Relaxed structures: amorphous SiO2/HfO2 with an oxide layer of 50% Ba and 50% Ho

Each slab has the added oxide between SiO2 below and HfO2 above. Learned potentials melted, quenched and relaxed it. DFT then relaxed only its middle, for up to 12 steps.

A slab (Ba4Hf24Ho4O106Si24), relaxed in r2SCAN:
162
Lattice="10.5 0 0 0 10.5 0 0 0 30" pbc="T T F"
O 0.076 7.246 5.397
O 2.615 6.814 5.573
O 7.717 6.801 5.927
O 3.907 4.44 5.978
O 1.752 9.341 6.039
O 5.443 2.107 6.064
O 6.523 4.466 6.115
Si 1.427 7.761 6.149
O 3.986 0.092 6.224
O 5.176 6.732 6.216
Si 9.23 7.217 6.327
Si 3.738 6.014 6.406
O 6.92 10.473 6.41
Si 5.208 3.607 6.541
O 9.103 8.836 6.512
Si 5.449 0.635 6.743
Si 6.545 5.991 6.683
Si 2.524 10.424 6.971
O 1.488 1.186 7.197
Si 8.323 10.082 7.18
O 9.348 0.839 7.382
O 10.342 3.313 7.411
O 9.539 5.99 7.371
O 1.266 7.563 7.766
Si 0.108 1.765 7.891
O 3.376 6.123 7.991
O 5.057 3.62 8.157
Si 10.142 4.735 8.191
O 6.45 5.825 8.333
O 5.37 0.556 8.363
O 2.964 9.984 8.49
O 7.96 9.428 8.607
O 1.083 5.178 8.802
Si 2.001 6.512 8.762
Si 5.653 4.68 9.221
Si 4.172 0.146 9.368
O 0.686 1.934 9.515
O 9.207 4.57 9.46
O 6.841 3.897 9.987
O 3.333 1.243 10.212
O 2.229 7.116 10.224
O 4.643 9.375 10.238
Si 8.231 9.712 10.165
O 8.424 0.775 10.368
O 4.624 5.083 10.433
Si 1.959 2.016 10.63
O 9.647 8.996 10.591
Si 8.165 4.517 10.694
O 2.699 3.445 11.056
O 7.072 9.055 11.154
O 5.756 0.815 11.406
O 7.865 5.85 11.527
Si 5.603 9.722 11.497
Si 4.128 4.017 11.601
Si 1.876 7.65 11.684
O 8.888 3.516 11.757
O 1.594 9.286 11.779
Ho 9.471 1.546 11.926
O 1.301 1.444 11.993
Si 10.42 8.972 12.005
O 5.425 3.175 12.076
O 0.317 7.364 12.199
O 3.011 7.167 12.694
Si 5.841 1.732 12.76
Ba 5.941 6.836 12.81
O 4.897 9.24 12.832
O 3.899 4.826 13.004
O 9.714 9.989 13.026
O 7.393 1.444 13.298
Ho 2.872 0.149 13.449
Ba 9.512 5.219 13.576
Si 2.887 5.875 13.726
O 4.633 1.406 13.771
O 1.401 5.383 13.828
O 7.329 8.216 14.495
Ho 8.143 10.302 14.702
O 1.886 9.142 14.814
O 9.798 7.608 14.962
O 2.099 1.298 15.161
O 3.372 6.268 15.196
Si 8.308 7.463 15.56
Ho 1.24 7.1 15.764
O 8.08 5.885 15.88
O 9.784 0.452 16.102
O 6.875 0.895 16.108
Ba 3.223 3.457 16.111
Hf 1.335 10.371 16.247
O 8.54 2.995 16.389
O 0.362 5.185 16.365
Si 7.019 2.399 16.638
O 5.844 3.476 16.597
O 8.06 8.394 16.881
Hf 9.233 4.873 17.324
O 0.617 8.54 17.337
O 2.954 9.905 17.531
Ba 5.612 9.463 17.807
Hf 9.427 1.472 17.872
O 7.236 2.227 18.323
O 0.55 0.421 18.381
O 4.324 2.067 18.381
O 10.298 3.307 18.406
O 4.023 4.878 18.464
O 9.759 6.47 18.535
Hf 9.279 8.698 18.473
O 7.335 5.016 18.593
Hf 5.628 3.726 18.749
O 8.256 10.477 18.732
Hf 1.815 9.322 19.042
O 5.388 7.316 19.392
O 2.349 7.354 19.352
O 8.005 8.076 19.825
Hf 3.852 6.119 19.962
Hf 7.08 6.407 19.991
O 0.144 8.496 20.021
Hf 0.51 6.501 20.131
Hf 7.229 1.242 20.179
Hf 3.826 1.459 20.186
O 9.24 1.805 20.271
O 2.157 2.487 20.309
Hf 0.278 3.057 20.372
O 5.72 2.557 20.452
O 5.722 10.456 20.503
O 5.593 5.077 20.638
O 2.026 5.152 20.631
O 2.629 10.282 20.56
O 9.647 4.898 20.666
O 0.494 1.122 22.276
O 3.985 1.122 22.276
O 7.491 1.117 22.273
O 0.498 6.369 22.257
O 3.981 6.37 22.258
O 7.491 6.364 22.255
O 0.493 3.84 22.469
O 3.993 3.841 22.469
O 7.492 3.835 22.459
O 0.495 9.094 22.459
O 3.991 9.094 22.459
O 7.493 9.09 22.452
Hf 2.242 4.957 22.747
Hf 5.743 4.952 22.743
Hf 9.243 4.951 22.743
Hf 2.243 10.213 22.756
Hf 5.743 10.208 22.751
Hf 9.244 10.207 22.752
Hf 0.495 7.617 23.843
Hf 3.991 7.619 23.844
Hf 7.493 7.616 23.838
Hf 0.492 2.37 23.863
Hf 3.992 2.371 23.862
Hf 7.493 2.368 23.859
O 2.242 1.075 24.238
O 5.743 1.072 24.229
O 9.242 1.07 24.231
O 2.241 6.325 24.222
O 5.741 6.323 24.209
O 9.244 6.32 24.211
O 2.243 3.519 24.282
O 5.746 3.517 24.281
O 9.239 3.515 24.28
O 2.243 8.767 24.275
O 5.745 8.763 24.27
O 9.241 8.76 24.268

A slab (Ba4Hf24Ho4O106Si24), relaxed in r2SCAN:
162
Lattice="10.5 0 0 0 10.5 0 0 0 30" pbc="T T F"
O 3.287 2.171 5.52
O 3.533 9.895 5.464
O 1.272 0.677 5.553
O 3.229 7.18 5.814
O 9.991 2.781 5.907
O 2.45 4.68 6.031
Si 2.821 0.724 6.067
O 5.011 3.895 6.208
O 9.232 0.253 6.256
Si 0.002 1.269 6.314
O 7.404 2.807 6.364
Si 3.462 3.5 6.427
Si 3.416 8.642 6.495
Si 2.376 6.126 6.725
Si 8.826 3.444 6.835
O 8.62 5.064 6.934
O 0.836 6.633 6.887
Si 6.089 3.212 7.211
O 1.993 8.897 7.291
O 4.726 8.61 7.428
O 7.237 9.408 7.382
O 6.768 6.92 7.628
Si 8.752 9.887 7.556
O 3.221 0.674 7.673
O 9.786 8.64 7.728
Si 0.744 7.982 7.817
O 0.48 1.343 7.874
O 5.498 1.942 8.033
O 3.233 3.182 8.026
Si 7.53 5.58 8.05
Si 6.188 8.374 8.046
O 3.021 6.167 8.24
O 6.457 4.384 8.263
O 9.069 2.975 8.377
Si 3.953 1.817 8.575
O 8.807 0.345 8.875
Si 9.789 1.639 8.934
O 1.146 7.528 9.358
O 8.205 5.829 9.508
O 6.028 8.72 9.633
Si 2.549 6.736 9.692
O 3.946 1.748 10.145
O 3.659 7.767 10.259
O 10.281 1.812 10.412
O 2.497 5.567 10.822
Si 4.892 8.63 10.81
Si 8.278 5.33 11.059
O 8.554 3.738 11.152
O 4.28 10.025 11.349
Si 3.938 1.087 11.613
Si 9.611 2.622 11.662
O 9.562 6.079 11.704
O 6.836 5.661 11.783
O 5.704 8.001 12.066
O 2.451 1.409 12.189
O 0.462 3.342 12.235
Si 2.728 5.494 12.444
O 5.023 1.737 12.594
O 9.007 1.602 12.693
O 4.239 6.033 12.843
Si 5.845 6.511 12.772
Ba 8.265 9.716 12.777
Si 1.743 2.673 12.951
O 2.775 3.966 13.07
O 1.439 6.273 13.085
Si 10.25 6.303 13.191
O 9.662 7.714 13.717
Si 5.603 1.678 14.136
O 9.705 5.195 14.243
O 6.495 6.677 14.229
O 6.128 0.155 14.388
O 1.373 2.198 14.433
O 6.714 2.812 14.425
Ba 9.242 2.701 15.074
O 9.052 10.405 15.13
O 4.463 2.089 15.265
Ho 8.523 6.602 15.539
Ho 2.72 3.234 15.844
Ba 0.832 9.944 15.874
Ho 7.29 10.229 16.17
O 10.433 7.255 16.347
Ba 4.99 6.986 16.417
Ho 6.081 3.364 16.494
O 7.615 4.913 16.802
O 1.731 5.157 16.791
O 2.443 7.874 16.826
O 7.501 8.158 16.82
O 4.241 4.537 16.93
O 7.518 1.674 16.972
Si 1.272 6.72 16.97
O 1.889 1.826 17.174
O 1.242 6.734 18.646
O 1.272 9.957 18.625
O 6.537 10.112 18.561
O 6.412 3.184 18.688
Hf 2.836 4.884 18.709
O 6.484 6.586 18.686
O 3.82 10.028 18.68
O 9.027 10.121 18.671
O 9.025 3.126 18.782
O 9.025 6.579 18.769
O 3.824 6.666 18.796
Hf 2.55 1.164 18.902
O 3.577 3.002 18.904
Hf 7.743 4.895 18.927
Hf 7.726 8.322 18.896
Hf 7.739 1.387 18.976
Hf 2.534 8.384 19.09
O 1.108 4.547 19.818
O 1.009 1.468 20.15
Hf 10.37 6.603 20.232
Hf 5.209 10.106 20.218
Hf 10.375 10.078 20.183
Hf 5.12 3.097 20.28
Hf 10.302 3.11 20.303
Hf 5.235 6.589 20.297
O 6.306 1.364 20.439
O 6.344 8.376 20.44
O 6.356 4.845 20.513
O 1.077 8.328 20.533
O 3.808 4.885 20.642
O 9.069 8.335 20.636
O 3.798 1.258 20.703
O 9.043 1.305 20.709
O 9.116 4.885 20.728
O 3.814 8.378 20.712
O 4.956 3.094 22.365
O 10.208 3.089 22.381
O 4.957 6.596 22.361
O 10.208 6.591 22.382
O 4.955 10.097 22.364
O 10.207 10.087 22.379
O 2.43 3.094 22.563
O 7.682 3.097 22.57
O 2.428 6.594 22.558
O 7.684 6.599 22.57
O 2.428 10.091 22.56
O 7.68 10.1 22.571
Hf 3.547 1.343 22.846
Hf 3.546 4.846 22.845
Hf 3.546 8.344 22.843
Hf 8.799 1.347 22.865
Hf 8.799 4.847 22.866
Hf 8.798 8.349 22.864
Hf 6.208 6.598 23.95
Hf 0.968 3.091 23.96
Hf 6.208 3.098 23.953
Hf 0.966 6.592 23.96
Hf 0.966 10.09 23.958
Hf 6.207 10.099 23.953
O 10.176 1.341 24.334
O 4.917 1.35 24.321
O 10.171 4.839 24.338
O 4.916 4.851 24.319
O 4.916 8.348 24.317
O 10.171 8.347 24.337
O 2.118 1.34 24.378
O 7.359 1.35 24.388
O 2.114 4.845 24.378
O 7.356 4.849 24.383
O 2.115 8.338 24.378
O 7.356 8.35 24.384

A slab (Ba4Hf24Ho4O106Si24), relaxed in r2SCAN:
162
Lattice="10.5 0 0 0 10.5 0 0 0 29" pbc="T T F"
O 6.418 1.572 5.102
O 6.151 4.342 5.128
O 4.098 6.416 5.103
O 1.29 6.825 5.147
O 9.166 7.465 5.247
O 8.534 3.008 5.275
O 7.341 9.453 5.409
O 0.769 2.7 5.674
Si 6.956 3.012 5.671
O 10.021 4.987 5.737
Si 5.498 5.743 5.735
O 6.619 6.899 5.679
O 4.811 10.078 5.667
Si 2.75 7.057 5.842
Si 6.309 0.128 5.861
Si 10.364 6.546 5.877
Si 7.791 7.989 5.962
O 2.642 0.963 6.132
Si 9.867 3.431 6.082
O 2.774 8.665 6.073
Si 3.431 10.082 6.496
Si 2.055 2.389 6.63
O 3.116 3.634 6.651
O 5.06 5.32 7.242
O 2.64 6.227 7.236
O 6.863 2.955 7.305
O 6.517 0.387 7.446
O 10.346 6.828 7.488
Si 3.524 4.917 7.595
O 8.091 8.083 7.569
O 9.66 3.035 7.657
O 3.594 10.123 8.102
O 1.585 2.335 8.188
Si 6.589 1.735 8.332
Si 9.029 7.041 8.409
O 8.13 5.674 8.582
Si 0.208 2.811 8.922
O 5.159 1.972 9.069
O 3.596 4.625 9.177
O 7.653 1.444 9.51
O 0.372 4.304 9.591
O 9.504 7.997 9.601
O 1.664 9.008 9.61
Si 3.192 9.61 9.601
O 10.397 1.642 10.013
Si 7.515 5.537 10.103
O 6.211 4.559 10.229
O 4.059 8.352 10.164
Si 0.378 8.341 10.395
O 3.56 0.457 10.545
Si 4.56 4.603 10.476
Si 4.65 1.679 10.579
O 7.049 6.999 10.57
O 7.142 9.582 10.766
Si 7.398 0.657 10.909
Si 10.48 5.216 10.893
O 0.622 6.76 10.904
O 8.812 5.13 11.008
O 4.206 3.143 11.192
O 10.422 9.619 11.297
Si 10.298 0.77 11.43
O 4.244 5.916 11.364
O 5.974 1.271 11.505
Si 4.075 7.547 11.61
Si 7.002 8.212 11.63
O 8.672 0.999 11.853
O 0.54 4.438 12.156
O 5.5 8.091 12.283
O 0.822 1.256 12.513
O 2.886 7.938 12.579
O 8.078 8.208 12.816
Ba 7.276 3.176 13.597
Si 0.179 4.602 13.764
O 10.205 6.161 13.951
Ho 1.886 2.174 14.136
O 9.642 3.492 14.242
O 7.348 5.712 14.304
Ho 1.685 7.446 14.446
O 1.625 4.34 14.454
Hf 8.528 7.33 14.541
Ba 4.878 9.684 14.468
O 3.61 1.294 15.129
O 3.964 6.817 15.104
O 6.467 1.249 15.222
Hf 5.697 5.979 15.452
O 10.051 8.285 15.457
O 5.502 4.021 15.566
O 6.8 7.975 15.571
O 2.552 9.002 15.7
O 0.879 1.498 15.813
Ba 8.897 0.769 16.303
O 1.518 6.647 16.425
Hf 5.325 2.277 16.509
Ho 2.333 0.395 16.825
Ba 0.74 3.94 17.08
Hf 3.313 7.396 17.124
O 5.465 6.463 17.368
O 8.512 7.201 17.543
Hf 0.078 7.769 17.463
O 3.571 2.269 17.569
Hf 6.656 8.207 17.704
O 9.154 2.764 17.793
O 4.551 9.046 17.76
O 10.145 9.637 18.035
O 6.488 2.272 18.069
O 7.408 9.923 18.243
O 3.358 5.824 18.394
O 2.006 8.259 18.498
O 0.027 6.035 18.571
O 2.199 0.54 19.022
O 7.005 4.75 19.195
Hf 8.073 2.81 19.344
O 1.721 3.652 19.438
Hf 5.227 5.839 19.423
Hf 3.193 2.363 19.547
Hf 8.589 6.066 19.49
O 6.812 7.327 19.49
Hf 3.425 9.505 19.602
Hf 8.841 9.659 19.56
Ho 1.776 5.701 19.854
O 4.425 0.683 20.146
O 9.17 0.984 20.069
O 4.39 4.137 20.128
O 9.361 4.284 20.143
O 4.253 7.642 20.143
O 9.553 7.816 20.148
O 2.995 2.495 21.74
O 8.245 2.495 21.743
O 2.995 5.997 21.741
O 8.245 5.996 21.743
O 2.995 9.495 21.74
O 8.245 9.494 21.742
O 0.272 2.493 21.943
O 5.524 2.494 21.938
O 0.273 5.992 21.941
O 5.524 5.994 21.937
O 0.273 9.493 21.94
O 5.523 9.495 21.937
Hf 4.412 0.746 22.225
Hf 9.662 0.741 22.227
Hf 4.412 4.245 22.224
Hf 9.661 4.242 22.229
Hf 4.411 7.744 22.223
Hf 9.66 7.742 22.228
Hf 1.748 2.492 23.328
Hf 6.997 2.493 23.328
Hf 1.748 5.991 23.328
Hf 6.998 5.993 23.328
Hf 1.749 9.491 23.327
Hf 6.996 9.494 23.327
O 3.045 0.744 23.697
O 5.852 0.745 23.75
O 8.294 0.743 23.7
O 3.043 4.244 23.696
O 8.293 4.245 23.701
O 3.045 7.745 23.699
O 5.853 7.745 23.749
O 8.294 7.744 23.702
O 0.603 0.741 23.753
O 0.603 4.242 23.756
O 5.852 4.245 23.751
O 0.604 7.742 23.753

A slab (Ba4Hf24Ho4O106Si24), relaxed in r2SCAN:
162
Lattice="10.5 0 0 0 10.5 0 0 0 29" pbc="T T F"
O 5.259 4.156 5.14
O 2.559 4.74 5.071
O 4.433 6.752 5.084
O 10.474 4.151 5.407
Si 4.066 5.213 5.518
O 2.59 8.597 5.517
O 5.955 1.586 5.625
O 5.133 9.379 5.58
O 7.864 3.404 5.818
O 10.284 9.016 5.795
Si 4.122 8.143 5.923
Si 6.244 3.152 6.005
Si 1.242 4.993 6.022
O 0.971 6.608 6.053
O 7.634 10.082 6.081
Si 6.064 0.06 6.239
Si 1.165 8.214 6.225
Si 9.262 3.897 6.482
Si 8.955 9.348 6.721
O 3.843 5.244 7.117
O 9.126 5.378 7.124
O 8.441 7.936 7.295
O 4.256 7.725 7.522
O 5.896 3.523 7.551
O 1.379 4.453 7.574
O 5.434 0.229 7.738
O 9.848 2.943 7.697
O 1.408 8.662 7.758
O 6.817 6.023 7.898
O 9.446 10.3 7.935
Si 8.358 6.497 7.974
Si 3.867 6.323 8.311
Si 6.134 4.733 8.612
Si 0.545 3.571 8.671
O 2.63 6.802 9.212
Si 1.605 8.092 9.246
Si 5.858 0.086 9.313
O 4.87 5.489 9.31
O 7.319 9.889 9.334
Si 8.782 0.077 9.424
O 1.515 2.539 9.397
O 8.644 6.485 9.554
O 0.009 4.652 9.743
O 8.554 1.662 9.781
O 7.041 3.999 9.755
O 5.955 1.599 9.875
O 0.434 7.325 10.051
O 2.034 9.354 10.14
Si 7.246 2.457 10.389
Si 9.954 6.035 10.373
O 4.985 9.727 10.368
O 9.544 9.871 10.673
Si 2.286 2.742 10.847
O 2.939 1.252 11.06
O 3.245 3.976 11.063
O 4.516 7.317 11.428
Si 2.292 10.328 11.426
Si 4.701 8.847 11.727
O 1.026 2.886 11.898
O 9.902 5.835 11.941
O 7.174 2.656 11.954
Ba 5.711 4.937 11.995
Ba 2.286 6.304 12.02
O 0.946 0.069 12.289
Si 9.931 9.88 12.272
O 3.314 9.491 12.361
O 7.247 7.045 12.636
O 10.229 8.476 13.035
O 5.738 9.115 13.007
O 9.028 0.235 13.282
Si 1.099 3.191 13.459
Ho 9.062 6.781 13.676
Si 6.312 7.726 13.759
Ba 6.682 1.108 13.859
O 1.769 4.602 13.857
O 10.124 2.945 14.115
O 2.159 2.11 14.201
O 4.763 3.309 14.162
O 5.151 6.666 14.155
O 7.503 5.061 14.784
Si 3.586 2.535 14.946
Ba 0.357 0.186 15.147
O 7.255 8.102 15.065
O 10.147 5.719 15.306
Hf 9.045 4.001 15.435
Ho 5.342 5.112 15.573
O 4.08 1.246 15.787
Ho 1.657 5.081 15.988
O 3.261 3.523 16.231
O 7.635 2.705 16.252
O 3.513 6.34 16.273
O 0.109 3.483 16.761
Ho 7.335 7.838 17.297
O 9.359 9.067 17.504
O 5.939 5.989 17.577
O 1.88 0.904 17.744
Hf 3.792 1.947 17.747
O 5.248 8.592 17.715
O 1.966 8.651 17.755
O 5.607 0.804 17.865
O 1.558 6.122 17.922
O 9.046 6.412 17.885
Hf 3.647 7.426 17.906
O 9.117 1.319 18.038
Hf 7.125 2.162 18.097
Hf 0.171 7.701 18.247
Hf 0.463 2.312 18.342
O 5.245 3.322 18.279
O 2.388 3.28 18.698
O 7.558 3.862 19.094
O 7.333 9.076 19.216
Hf 5.738 5.032 19.276
Hf 5.468 9.933 19.354
Hf 2.059 10.081 19.408
Hf 9.006 10.239 19.352
O 0.036 3.883 19.538
Hf 1.826 4.964 19.504
Hf 8.961 5.227 19.474
O 3.795 5.966 19.561
O 3.734 0.955 19.711
O 3.684 8.868 19.68
O 0.229 9.038 19.716
O 0.354 1.024 19.946
O 7.289 1.036 19.896
O 7.237 6.268 19.962
O 0.214 6.399 19.961
O 2.009 5.114 21.547
O 5.51 5.114 21.548
O 9.011 5.114 21.546
O 2.01 10.363 21.549
O 5.509 10.363 21.549
O 9.012 10.363 21.549
O 2.01 2.388 21.741
O 5.51 2.389 21.743
O 9.008 2.389 21.741
O 2.009 7.64 21.739
O 5.51 7.64 21.742
O 9.009 7.64 21.741
Hf 0.258 1.274 22.031
Hf 3.759 1.274 22.032
Hf 7.259 1.274 22.032
Hf 0.259 6.524 22.03
Hf 3.759 6.525 22.03
Hf 7.259 6.525 22.03
Hf 2.01 3.86 23.13
Hf 5.51 3.861 23.131
Hf 9.009 3.861 23.131
Hf 2.01 9.11 23.131
Hf 5.51 9.11 23.133
Hf 9.011 9.11 23.133
O 0.258 5.155 23.504
O 3.759 5.154 23.504
O 7.261 5.154 23.504
O 0.26 10.405 23.506
O 3.759 10.404 23.507
O 7.259 10.403 23.506
O 0.259 2.713 23.554
O 3.76 2.713 23.557
O 7.259 2.712 23.559
O 0.26 7.962 23.555
O 3.759 7.962 23.556
O 7.26 7.962 23.558

A slab (Ba4Hf24Ho4O106Si24), relaxed in r2SCAN:
162
Lattice="10.5 0 0 0 10.5 0 0 0 29" pbc="T T F"
O 8.712 0.802 5.022
O 0.924 1.578 5.136
O 3.571 0.845 5.189
O 3.072 6.178 5.177
O 9.361 3.34 5.264
O 2.744 3.464 5.277
O 6.132 10.405 5.42
O 8.337 8.736 5.463
Si 9.87 1.815 5.601
O 0.664 5.128 5.585
O 4.128 8.732 5.647
Si 2.43 1.911 5.706
O 8.807 6.131 5.673
Si 2.249 4.91 5.826
Si 7.721 10.218 5.765
Si 4.583 10.281 5.947
Si 9.651 4.77 6.007
Si 3.612 7.319 6.234
Si 8.448 7.494 6.503
O 4.711 6.505 7.112
O 9.931 1.533 7.205
O 7.008 7.413 7.197
O 2.352 7.602 7.243
O 2.51 1.845 7.333
O 7.852 10.403 7.378
O 4.439 0.126 7.549
O 2.392 4.998 7.451
O 9.295 4.494 7.58
O 9.434 7.773 7.781
O 7.606 2.42 7.874
O 6.715 4.896 7.962
Si 6.062 6.389 7.972
Si 8.604 1.15 8.059
Si 7.96 3.932 8.332
Si 2.115 6.365 8.282
Si 3.667 1.329 8.351
O 4.771 2.489 8.727
O 0.699 6.469 9.072
Si 9.851 7.249 9.203
O 3.196 6.298 9.515
O 6.023 6.996 9.456
O 2.863 0.712 9.627
O 8.82 0.712 9.561
O 8.241 4.171 9.892
Si 5.167 2.773 10.332
O 6.607 1.994 10.398
O 4.978 4.382 10.473
O 9.107 7.596 10.498
Si 3.852 5.533 10.823
Si 7.918 1.163 10.866
Ho 6.919 8.366 10.893
O 10.481 4.451 11.085
Si 2.714 1.22 11.19
O 1.513 2.357 11.24
O 4.149 2.004 11.348
Si 9.012 3.826 11.253
O 9.014 2.216 11.493
O 2.575 4.757 11.456
O 7.727 10.35 11.724
Si 1.326 3.862 11.803
O 4.343 6.485 12.009
O 5.184 8.965 12.061
O 2.431 0.229 12.386
O 8.285 4.368 12.586
O 6.834 7.167 12.681
O 6.094 2.79 12.891
Si 5.235 7.558 12.876
Ba 10.355 0.466 13.329
O 0.935 3.882 13.37
Si 7.421 3.282 13.529
Ba 5.089 0.608 13.746
O 8.354 2.056 14.091
Ba 9.116 6.586 14.069
O 4.808 7.703 14.422
O 7.331 4.174 14.92
Si 1.173 4.485 14.878
O 1.741 5.984 14.983
O 9.872 8.98 15.375
O 0.214 1.747 15.462
O 2.305 3.568 15.606
O 10.181 4.44 15.641
O 5.328 2.647 15.85
O 6.737 9.28 15.914
Hf 8.929 2.493 16.022
Si 6.156 4.015 16.084
O 5.302 5.373 16.093
O 7.905 7.02 16.126
Ba 1.972 8.909 16.096
Hf 5.927 7.461 16.156
O 3.042 1.028 16.389
Hf 8.492 8.998 16.779
O 8.632 0.731 16.866
Ho 3.046 5.491 16.863
Hf 1.437 2.197 16.973
O 4.111 7.506 17.214
O 7.187 3.685 17.335
Hf 4.437 1.859 17.54
O 1.202 6.841 17.521
O 9.93 2.802 17.792
O 5.563 0.353 17.896
O 1.606 4.091 17.916
O 0.823 0.304 17.96
Ho 10.055 5.159 17.964
O 4.604 3.83 18.299
O 6.457 7.476 18.277
O 9.354 7.417 18.495
Hf 9.443 1.065 18.857
O 2.825 1.837 18.899
O 8.205 9.847 18.933
Hf 4.539 7.484 19.217
Hf 6.496 3.831 19.322
O 8.169 5.152 19.329
O 3.029 6.105 19.295
O 2.853 8.849 19.267
Hf 1.258 7.374 19.396
O 7.827 2.04 19.473
Hf 6.535 0.323 19.556
Hf 1.882 0.167 19.69
Hf 7.842 7.036 19.654
Ho 2.57 3.978 19.798
O 5.458 2.094 20.025
O 0.508 5.574 20
O 5.687 5.693 20.027
O 0.452 1.767 20.082
O 5.579 9.073 20.096
O 0.445 9.177 20.07
O 4.008 0.326 21.646
O 9.261 0.32 21.645
O 4.009 3.814 21.637
O 9.263 3.832 21.637
O 4.014 7.303 21.643
O 9.266 7.331 21.635
O 6.533 0.324 21.84
O 1.286 3.825 21.838
O 6.538 3.823 21.824
O 1.293 7.326 21.835
O 6.539 7.319 21.826
O 1.287 0.322 21.851
Hf 0.174 2.075 22.129
Hf 5.417 2.074 22.127
Hf 0.174 5.577 22.122
Hf 5.418 5.569 22.121
Hf 0.174 9.072 22.134
Hf 5.425 9.068 22.124
Hf 2.758 0.321 23.234
Hf 8.005 0.324 23.225
Hf 2.758 3.821 23.226
Hf 8.002 3.827 23.217
Hf 2.757 7.317 23.228
Hf 8.007 7.322 23.217
O 4.048 2.074 23.603
O 6.855 2.08 23.65
O 9.294 2.081 23.591
O 4.047 5.56 23.597
O 6.853 5.574 23.646
O 9.294 5.581 23.588
O 4.049 9.064 23.591
O 6.858 9.07 23.648
O 9.297 9.073 23.6
O 1.607 2.075 23.659
O 1.604 5.575 23.655
O 1.609 9.067 23.664

A slab (Ba4Hf24Ho4O106Si24), relaxed in r2SCAN:
162
Lattice="10.5 0 0 0 10.5 0 0 0 30" pbc="T T F"
O 4.519 5.859 5.462
O 6.736 7.377 5.601
O 4.384 8.617 5.564
O 4.951 3.143 5.796
O 8.844 5.83 5.939
O 5.227 0.574 5.998
Si 5.155 7.275 5.985
O 8.979 3.137 6.138
O 2.621 10.382 6.251
O 0.638 4.596 6.396
Si 4.517 4.554 6.453
Si 8.043 7.101 6.536
Si 4.161 9.939 6.47
O 8.569 0.456 6.644
O 9.036 8.365 6.598
O 1.422 2.11 6.706
Si 9.541 4.578 6.655
Si 5.426 1.963 6.813
O 3.075 4.313 7.146
Si 8.461 1.982 7.16
Si 1.598 0.597 7.286
Si 1.624 3.633 7.26
O 6.899 2.22 7.379
Si 9.264 9.726 7.434
O 0.322 10.137 7.479
O 5.689 4.797 7.56
O 5.017 7.252 7.611
O 7.51 6.721 8.033
O 4.37 9.854 8.11
O 4.508 1.939 8.167
O 9.303 4.631 8.288
Si 6.006 6.187 8.332
O 9.339 2.092 8.541
O 2.257 0.732 8.765
O 1.1 3.578 8.813
O 8.564 9.489 8.902
Si 3.866 0.668 8.951
Si 10.008 3.449 9.173
O 5.777 5.932 9.881
O 6.601 8.239 10.335
Si 7.823 9.357 10.344
O 6.949 0.234 10.421
O 4.383 0.759 10.443
O 9.85 3.632 10.767
Ba 3.41 7.813 10.781
Si 6.595 6.765 11.078
Si 5.692 0.459 11.384
O 8.05 6.352 11.457
O 8.831 9.107 11.526
Ba 2.14 2.804 11.659
O 3.078 5.588 11.848
O 2.275 0.199 11.904
O 5.123 4.022 12.137
O 5.438 6.684 12.242
O 1.222 8.223 12.151
O 6.046 1.664 12.341
O 5.282 9.691 12.291
Si 9.345 3.833 12.405
O 7.723 3.693 12.509
Ho 9.705 7.396 12.485
Si 4.413 5.414 12.707
Si 6.259 3.158 12.898
Si 1.874 9.528 12.872
O 9.895 5.209 13.052
O 9.99 2.595 13.189
O 3.254 8.891 13.633
Si 4.741 9.52 13.844
O 2.209 2.741 14.07
O 0.879 10.077 14.057
O 4.398 5.294 14.293
O 5.961 3.047 14.488
O 5.886 8.587 14.548
O 4.785 0.402 14.638
O 9.718 8.023 14.609
Ho 0.465 1.917 14.981
Ho 3.781 2.21 15.238
Si 10.367 9.38 15.156
O 9.49 0.172 15.527
O 7.247 6.393 15.502
Ba 7.119 0.852 15.834
Ba 9.629 5.533 15.774
Si 6.344 7.688 15.817
Ho 5.704 4.791 15.925
O 2.178 0.936 16.122
O 0.876 9.018 16.444
O 5.014 6.997 16.481
O 0.254 3.311 16.741
O 7.417 3.485 16.808
O 7.09 8.68 16.905
O 3.535 9.258 16.873
Si 2.141 10.035 16.868
O 4.286 3.45 16.967
Hf 4.015 7.728 18.062
O 1.644 10.267 18.413
O 9.181 1.728 18.549
O 5.73 1.737 18.613
O 3.896 5.678 18.577
O 9.407 7.077 18.553
O 2.076 7.418 18.607
Hf 7.484 2.967 18.671
Hf 0.312 3.065 18.684
O 9.267 9.611 18.691
Hf 7.693 8.289 18.814
O 2.301 2.408 18.877
Hf 4.186 3.344 18.958
O 5.795 7.578 18.972
Hf 0.481 8.603 19.041
O 8.976 4.209 19.249
O 6.114 4.323 19.28
O 0.822 4.822 19.609
O 3.953 10.001 19.792
Hf 2.281 0.722 20.145
Hf 2.413 5.96 20.143
O 7.247 9.81 20.084
Hf 5.601 0.52 20.228
Hf 9.204 0.542 20.194
Hf 9.477 5.859 20.169
Hf 5.497 5.967 20.219
O 7.606 6.829 20.511
O 0.374 1.923 20.578
O 3.857 4.573 20.645
O 0.542 9.894 20.561
O 4.046 1.911 20.683
O 7.523 1.867 20.657
O 0.52 7.183 20.657
O 3.933 7.267 20.701
O 5.737 0.75 22.317
O 9.232 0.75 22.318
O 2.245 0.752 22.316
O 2.241 6.008 22.291
O 5.734 6.003 22.295
O 9.233 6.005 22.292
O 2.241 3.278 22.501
O 5.737 3.276 22.512
O 9.237 3.275 22.507
O 2.244 8.535 22.489
O 5.746 8.533 22.492
O 9.241 8.533 22.49
Hf 0.49 2.164 22.799
Hf 3.988 2.16 22.803
Hf 7.486 2.162 22.805
Hf 0.492 7.418 22.77
Hf 3.993 7.416 22.771
Hf 7.492 7.415 22.774
Hf 2.24 4.756 23.88
Hf 5.737 4.756 23.887
Hf 9.239 4.756 23.882
Hf 2.244 9.994 23.894
Hf 5.744 9.994 23.896
Hf 9.242 9.994 23.895
O 0.488 6.048 24.241
O 3.986 6.048 24.249
O 0.491 0.789 24.269
O 3.991 0.788 24.278
O 7.486 0.79 24.279
O 0.491 3.609 24.316
O 3.986 3.606 24.324
O 7.489 3.609 24.322
O 7.486 6.049 24.25
O 0.493 8.846 24.308
O 3.995 8.844 24.308
O 7.496 8.845 24.313
